Relaxed surfaces of Ti22N29 (C2/m)

Miller indices refer to the conventional cell with roughly a = 9.8 Å, b = 3.0 Å, c = 36.9 Å, beta = 92.7°. A slab's termination, or an adsorbate's site, needn't be the most stable one. Unless it was free, the lattice is the bulk crystal's, which may come from another functional.

A (001) slab (29 N and 22 Ti atoms), relaxed in RPBE:
51
Lattice="2.9974 0 0 -1.4987 4.9842 0 0 0 50.3668" pbc="T T F"
N 0 4.903 7.382
Ti 1.499 3.832 7.903
N 0 2.344 8.503
Ti 1.499 1.079 9.005
N 1.499 4.619 9.69
Ti 0 3.345 10.568
N 1.499 2.041 10.914
N 0 3.658 12.487
Ti 1.499 2.335 12.851
N 0 1.046 13.678
Ti 0 4.682 14.273
N 1.499 3.347 14.87
Ti 0 2.044 15.658
N 1.499 0.739 16.059
N 0 2.375 17.619
Ti 1.499 1.065 17.986
N 1.499 4.752 18.823
Ti 0 3.397 19.388
N 1.499 2.059 20.006
Ti 0 0.765 20.767
N 0 4.434 21.203
N 0 1.11 22.744
Ti 0 4.739 23.106
N 1.499 3.499 23.939
Ti 0 2.109 24.413
N 1.499 0.807 25.183
Ti 1.499 4.489 25.954
N 0 3.099 26.428
Ti 1.499 1.859 27.261
N 0 0.504 27.623
N 1.499 2.164 29.163
Ti 0 0.849 29.6
N 0 4.54 30.361
Ti 1.499 3.201 30.979
N 0 1.846 31.543
Ti 1.499 0.549 32.38
N 1.499 4.224 32.748
N 1.499 0.875 34.308
Ti 1.499 4.555 34.708
N 0 3.251 35.497
Ti 1.499 1.916 36.094
N 0 0.568 36.689
Ti 0 4.264 37.516
N 1.499 2.94 37.88
N 0 4.557 39.453
Ti 1.499 3.254 39.799
N 0 1.98 40.677
Ti 1.499 0.535 41.362
N 1.499 4.254 41.864
Ti 0 2.766 42.464
N 1.499 1.695 42.985

A (001) slab with Cl added as an adsorbate (1 Cl, 87 N and 66 Ti atoms), relaxed in RPBE with the first 78 atoms held:
154
Lattice="-4.4961 4.9842 0 -4.4961 -4.9842 0 0 0 50.3668" pbc="T T F"
N -7.493 -0.081 6.132
N -4.496 -0.081 6.132
N -1.499 -0.081 6.132
Ti -5.995 -1.152 6.653
Ti -2.997 -1.152 6.653
Ti -4.496 3.832 6.653
N -4.496 -2.64 7.253
N -5.995 2.344 7.253
N -2.997 2.344 7.253
Ti -7.493 1.079 7.755
Ti -4.496 1.079 7.755
Ti -1.499 1.079 7.755
N -5.995 -0.366 8.44
N -2.997 -0.366 8.44
N -4.496 4.619 8.44
Ti -7.493 -1.64 9.318
Ti -4.496 -1.64 9.318
Ti -1.499 -1.64 9.318
N -5.995 -2.943 9.664
N -2.997 -2.943 9.664
N -4.496 2.041 9.664
N -7.493 -1.326 11.237
N -4.496 -1.326 11.237
N -1.499 -1.326 11.237
Ti -5.995 -2.65 11.601
Ti -2.997 -2.65 11.601
Ti -4.496 2.335 11.601
N -4.496 -3.938 12.428
N -5.995 1.046 12.428
N -2.997 1.046 12.428
Ti -7.493 -0.302 13.023
Ti -4.496 -0.302 13.023
Ti -1.499 -0.302 13.023
N -5.995 -1.637 13.62
N -2.997 -1.637 13.62
N -4.496 3.347 13.62
Ti -4.496 -2.941 14.408
Ti -5.995 2.044 14.408
Ti -2.997 2.044 14.408
N -7.493 0.739 14.809
N -4.496 0.739 14.809
N -1.499 0.739 14.809
N -4.496 -2.61 16.369
N -5.995 2.375 16.369
N -2.997 2.375 16.369
Ti -7.493 1.065 16.736
Ti -4.496 1.065 16.736
Ti -1.499 1.065 16.736
N -5.995 -0.232 17.573
N -2.997 -0.232 17.573
N -4.496 4.752 17.573
Ti -7.493 -1.587 18.138
Ti -4.496 -1.587 18.138
Ti -1.499 -1.587 18.138
N -5.995 -2.926 18.756
N -2.997 -2.926 18.756
N -4.496 2.059 18.756
Ti -4.496 -4.22 19.517
Ti -5.995 0.765 19.517
Ti -2.997 0.765 19.517
N -7.493 -0.55 19.953
N -4.496 -0.55 19.953
N -1.499 -0.55 19.953
N -4.496 -3.875 21.494
N -5.995 1.11 21.494
N -2.997 1.11 21.494
Ti -7.493 -0.245 21.856
Ti -4.496 -0.245 21.856
Ti -1.499 -0.245 21.856
N -5.995 -1.485 22.689
N -2.997 -1.485 22.689
N -4.496 3.499 22.689
Ti -4.496 -2.875 23.163
Ti -5.995 2.109 23.163
Ti -2.997 2.109 23.163
N -7.493 0.807 23.933
N -4.496 0.807 23.933
N -1.499 0.807 23.933
Ti -5.995 -0.493 24.718
Ti -2.997 -0.493 24.718
Ti -4.496 4.491 24.718
N -4.496 -1.874 25.175
N -5.995 3.11 25.175
N -2.997 3.11 25.175
Ti -5.995 -3.129 26.035
Ti -2.997 -3.129 26.035
Ti -4.496 1.855 26.036
N -4.496 -4.466 26.371
N -5.995 0.518 26.371
N -2.997 0.518 26.371
N -5.995 -2.814 27.917
N -2.998 -2.814 27.917
N -4.496 2.171 27.917
Ti -4.496 -4.107 28.386
Ti -5.995 0.878 28.387
Ti -2.997 0.878 28.387
N -7.493 -0.432 29.105
N -4.496 -0.431 29.107
N -1.499 -0.432 29.105
Ti -5.995 -1.751 29.765
Ti -2.997 -1.751 29.765
Ti -4.496 3.234 29.767
N -4.496 -3.109 30.287
N -5.994 1.875 30.286
N -2.998 1.875 30.286
Ti -7.495 0.564 31.184
Ti -4.496 0.562 31.181
Ti -1.497 0.564 31.184
N -5.995 -0.732 31.499
N -2.997 -0.732 31.499
N -4.496 4.255 31.498
N -7.49 0.911 33.066
N -4.496 0.906 33.066
N -1.502 0.911 33.066
Ti -5.995 -0.383 33.523
Ti -2.997 -0.383 33.523
Ti -4.496 4.606 33.533
N -4.496 -1.693 34.247
N -5.989 3.288 34.242
N -3.003 3.288 34.242
Ti -5.992 -3.017 34.906
Ti -3 -3.017 34.906
Ti -4.496 1.978 34.892
N -4.496 -4.366 35.424
N -5.996 0.616 35.434
N -2.996 0.616 35.434
Ti -7.477 -0.69 36.339
Ti -4.496 -0.687 36.325
Ti -1.515 -0.69 36.339
N -5.986 -1.989 36.641
N -3.007 -1.989 36.641
N -4.496 2.979 36.648
N -7.513 -0.358 38.203
N -1.479 -0.358 38.203
N -4.496 -0.347 38.227
Ti -4.496 3.347 38.597
Ti -5.949 -1.684 38.674
Ti -3.043 -1.684 38.674
N -4.496 -2.951 39.351
N -6.007 2.053 39.453
N -2.985 2.053 39.453
Ti -7.517 0.646 40.128
Ti -4.496 0.614 40.129
Ti -1.475 0.646 40.128
N -6.005 -0.67 40.58
N -2.988 -0.67 40.58
N -4.496 4.332 40.621
Ti -6.002 2.851 41.254
Ti -2.99 2.851 41.254
Ti -4.496 -2.039 41.608
N -5.996 -3.231 41.739
N -2.996 -3.231 41.739
N -4.496 1.777 41.731
Cl -4.496 -1.039 43.644

A (001) slab with Cl added as an adsorbate (1 Cl, 87 N and 66 Ti atoms), relaxed in RPBE with the first 78 atoms held:
154
Lattice="-4.4961 4.9842 0 -4.4961 -4.9842 0 0 0 50.3668" pbc="T T F"
N -7.493 -0.081 6.132
N -4.496 -0.081 6.132
N -1.499 -0.081 6.132
Ti -5.995 -1.152 6.653
Ti -2.997 -1.152 6.653
Ti -4.496 3.832 6.653
N -4.496 -2.64 7.253
N -5.995 2.344 7.253
N -2.997 2.344 7.253
Ti -7.493 1.079 7.755
Ti -4.496 1.079 7.755
Ti -1.499 1.079 7.755
N -5.995 -0.366 8.44
N -2.997 -0.366 8.44
N -4.496 4.619 8.44
Ti -7.493 -1.64 9.318
Ti -4.496 -1.64 9.318
Ti -1.499 -1.64 9.318
N -5.995 -2.943 9.664
N -2.997 -2.943 9.664
N -4.496 2.041 9.664
N -7.493 -1.326 11.237
N -4.496 -1.326 11.237
N -1.499 -1.326 11.237
Ti -5.995 -2.65 11.601
Ti -2.997 -2.65 11.601
Ti -4.496 2.335 11.601
N -4.496 -3.938 12.428
N -5.995 1.046 12.428
N -2.997 1.046 12.428
Ti -7.493 -0.302 13.023
Ti -4.496 -0.302 13.023
Ti -1.499 -0.302 13.023
N -5.995 -1.637 13.62
N -2.997 -1.637 13.62
N -4.496 3.347 13.62
Ti -4.496 -2.941 14.408
Ti -5.995 2.044 14.408
Ti -2.997 2.044 14.408
N -7.493 0.739 14.809
N -4.496 0.739 14.809
N -1.499 0.739 14.809
N -4.496 -2.61 16.369
N -5.995 2.375 16.369
N -2.997 2.375 16.369
Ti -7.493 1.065 16.736
Ti -4.496 1.065 16.736
Ti -1.499 1.065 16.736
N -5.995 -0.232 17.573
N -2.997 -0.232 17.573
N -4.496 4.752 17.573
Ti -7.493 -1.587 18.138
Ti -4.496 -1.587 18.138
Ti -1.499 -1.587 18.138
N -5.995 -2.926 18.756
N -2.997 -2.926 18.756
N -4.496 2.059 18.756
Ti -4.496 -4.22 19.517
Ti -5.995 0.765 19.517
Ti -2.997 0.765 19.517
N -7.493 -0.55 19.953
N -4.496 -0.55 19.953
N -1.499 -0.55 19.953
N -4.496 -3.875 21.494
N -5.995 1.11 21.494
N -2.997 1.11 21.494
Ti -7.493 -0.245 21.856
Ti -4.496 -0.245 21.856
Ti -1.499 -0.245 21.856
N -5.995 -1.485 22.689
N -2.997 -1.485 22.689
N -4.496 3.499 22.689
Ti -4.496 -2.875 23.163
Ti -5.995 2.109 23.163
Ti -2.997 2.109 23.163
N -7.493 0.807 23.933
N -4.496 0.807 23.933
N -1.499 0.807 23.933
Ti -5.995 -0.492 24.718
Ti -2.997 -0.493 24.718
Ti -4.496 4.492 24.718
N -4.496 -1.874 25.176
N -5.995 3.11 25.176
N -2.997 3.11 25.176
Ti -5.995 -3.128 26.037
Ti -2.998 -3.128 26.037
Ti -4.496 1.856 26.037
N -4.496 -4.466 26.372
N -5.995 0.518 26.372
N -2.997 0.519 26.372
N -5.995 -2.813 27.919
N -2.997 -2.814 27.919
N -4.496 2.17 27.919
Ti -4.497 -4.108 28.387
Ti -5.995 0.877 28.386
Ti -2.997 0.876 28.387
N -7.494 -0.432 29.108
N -4.496 -0.432 29.108
N -1.499 -0.432 29.105
Ti -5.995 -1.753 29.765
Ti -2.997 -1.751 29.767
Ti -4.496 3.233 29.767
N -4.496 -3.11 30.288
N -5.995 1.874 30.289
N -2.998 1.875 30.288
Ti -7.493 0.563 31.182
Ti -4.496 0.563 31.182
Ti -1.499 0.564 31.187
N -5.995 -0.733 31.5
N -2.997 -0.732 31.5
N -4.497 4.253 31.5
N -7.493 0.905 33.068
N -4.497 0.905 33.068
N -1.499 0.911 33.068
Ti -5.995 -0.391 33.523
Ti -3.002 -0.381 33.527
Ti -4.492 4.604 33.527
N -4.491 -1.695 34.244
N -3.002 3.289 34.244
N -5.995 3.283 34.252
Ti -5.995 -3.025 34.916
Ti -2.999 -3.012 34.899
Ti -4.494 1.972 34.899
N -4.501 -4.371 35.43
N -5.995 0.614 35.435
N -2.993 0.613 35.43
Ti -7.48 -0.689 36.334
Ti -4.51 -0.689 36.334
Ti -1.499 -0.707 36.324
N -5.995 -1.975 36.64
N -3.012 -2.008 36.65
N -4.481 2.977 36.65
N -1.499 -0.387 38.185
N -7.525 -0.327 38.216
N -4.464 -0.327 38.216
Ti -3.019 -1.657 38.632
Ti -4.475 3.327 38.632
Ti -5.995 -1.644 38.714
N -4.515 -2.925 39.432
N -2.978 2.059 39.432
N -5.995 2.075 39.473
Ti -7.531 0.629 40.116
Ti -4.458 0.629 40.116
Ti -1.499 0.668 40.081
N -5.995 -0.65 40.49
N -3.012 -0.659 40.609
N -4.482 4.325 40.609
Ti -5.995 2.866 41.247
Ti -4.546 -2.106 41.461
Ti -2.948 2.879 41.461
N -1.499 1.632 41.698
N -3.027 -3.18 41.767
N -4.467 1.804 41.767
Cl -5.995 -1.061 43.367

A (001) slab (87 N and 66 Ti atoms), relaxed in RPBE with the first 78 atoms held:
153
Lattice="-4.4961 4.9842 0 -4.4961 -4.9842 0 0 0 50.3668" pbc="T T F"
N -7.493 -0.081 6.132
N -4.496 -0.081 6.132
N -1.499 -0.081 6.132
Ti -5.995 -1.152 6.653
Ti -2.997 -1.152 6.653
Ti -4.496 3.832 6.653
N -4.496 -2.64 7.253
N -5.995 2.344 7.253
N -2.997 2.344 7.253
Ti -7.493 1.079 7.755
Ti -4.496 1.079 7.755
Ti -1.499 1.079 7.755
N -5.995 -0.366 8.44
N -2.997 -0.366 8.44
N -4.496 4.619 8.44
Ti -7.493 -1.64 9.318
Ti -4.496 -1.64 9.318
Ti -1.499 -1.64 9.318
N -5.995 -2.943 9.664
N -2.997 -2.943 9.664
N -4.496 2.041 9.664
N -7.493 -1.326 11.237
N -4.496 -1.326 11.237
N -1.499 -1.326 11.237
Ti -5.995 -2.65 11.601
Ti -2.997 -2.65 11.601
Ti -4.496 2.335 11.601
N -4.496 -3.938 12.428
N -5.995 1.046 12.428
N -2.997 1.046 12.428
Ti -7.493 -0.302 13.023
Ti -4.496 -0.302 13.023
Ti -1.499 -0.302 13.023
N -5.995 -1.637 13.62
N -2.997 -1.637 13.62
N -4.496 3.347 13.62
Ti -4.496 -2.941 14.408
Ti -5.995 2.044 14.408
Ti -2.997 2.044 14.408
N -7.493 0.739 14.809
N -4.496 0.739 14.809
N -1.499 0.739 14.809
N -4.496 -2.61 16.369
N -5.995 2.375 16.369
N -2.997 2.375 16.369
Ti -7.493 1.065 16.736
Ti -4.496 1.065 16.736
Ti -1.499 1.065 16.736
N -5.995 -0.232 17.573
N -2.997 -0.232 17.573
N -4.496 4.752 17.573
Ti -7.493 -1.587 18.138
Ti -4.496 -1.587 18.138
Ti -1.499 -1.587 18.138
N -5.995 -2.926 18.756
N -2.997 -2.926 18.756
N -4.496 2.059 18.756
Ti -4.496 -4.22 19.517
Ti -5.995 0.765 19.517
Ti -2.997 0.765 19.517
N -7.493 -0.55 19.953
N -4.496 -0.55 19.953
N -1.499 -0.55 19.953
N -4.496 -3.875 21.494
N -5.995 1.11 21.494
N -2.997 1.11 21.494
Ti -7.493 -0.245 21.856
Ti -4.496 -0.245 21.856
Ti -1.499 -0.245 21.856
N -5.995 -1.485 22.689
N -2.997 -1.485 22.689
N -4.496 3.499 22.689
Ti -4.496 -2.875 23.163
Ti -5.995 2.109 23.163
Ti -2.997 2.109 23.163
N -7.493 0.807 23.933
N -4.496 0.807 23.933
N -1.499 0.807 23.933
Ti -5.995 -0.495 24.705
Ti -2.997 -0.495 24.705
Ti -4.496 4.489 24.705
N -4.496 -1.881 25.177
N -5.995 3.103 25.177
N -2.997 3.103 25.177
Ti -5.995 -3.125 26.015
Ti -2.997 -3.125 26.015
Ti -4.496 1.859 26.015
N -4.496 -4.475 26.373
N -5.995 0.509 26.373
N -2.997 0.509 26.373
N -5.995 -2.812 27.912
N -2.997 -2.812 27.912
N -4.496 2.173 27.912
Ti -4.496 -4.128 28.354
Ti -5.995 0.856 28.353
Ti -2.997 0.856 28.353
N -7.493 -0.436 29.11
N -4.496 -0.436 29.11
N -1.499 -0.436 29.11
Ti -5.995 -1.774 29.73
Ti -2.997 -1.774 29.73
Ti -4.496 3.21 29.73
N -4.496 -3.13 30.292
N -5.995 1.854 30.292
N -2.997 1.854 30.292
Ti -7.494 0.559 31.131
Ti -4.496 0.559 31.131
Ti -1.499 0.559 31.131
N -5.995 -0.752 31.497
N -2.997 -0.752 31.497
N -4.496 4.233 31.498
N -7.494 0.887 33.056
N -4.496 0.887 33.055
N -1.499 0.887 33.056
Ti -5.995 -0.418 33.457
Ti -2.997 -0.418 33.457
Ti -4.496 4.564 33.458
N -4.496 -1.72 34.245
N -5.995 3.264 34.245
N -2.997 3.264 34.245
Ti -5.995 -3.055 34.841
Ti -2.997 -3.055 34.841
Ti -4.496 1.927 34.845
N -4.496 -4.403 35.438
N -5.995 0.582 35.438
N -2.998 0.582 35.438
Ti -7.494 -0.706 36.264
Ti -4.496 -0.708 36.265
Ti -1.499 -0.706 36.264
N -5.994 -2.029 36.63
N -2.998 -2.029 36.63
N -4.496 2.954 36.629
N -7.493 -0.41 38.2
N -4.496 -0.409 38.201
N -1.499 -0.41 38.2
Ti -5.996 -1.713 38.548
Ti -2.997 -1.713 38.548
Ti -4.496 3.271 38.547
N -4.496 -2.987 39.426
N -5.995 1.997 39.425
N -2.997 1.997 39.425
Ti -7.494 0.552 40.11
Ti -4.496 0.55 40.108
Ti -1.498 0.552 40.11
N -5.994 -0.712 40.612
N -2.998 -0.712 40.612
N -4.496 4.272 40.612
Ti -4.496 -2.2 41.213
Ti -5.994 2.784 41.213
Ti -2.998 2.784 41.213
N -5.995 -3.271 41.734
N -2.997 -3.271 41.734
N -4.496 1.713 41.734
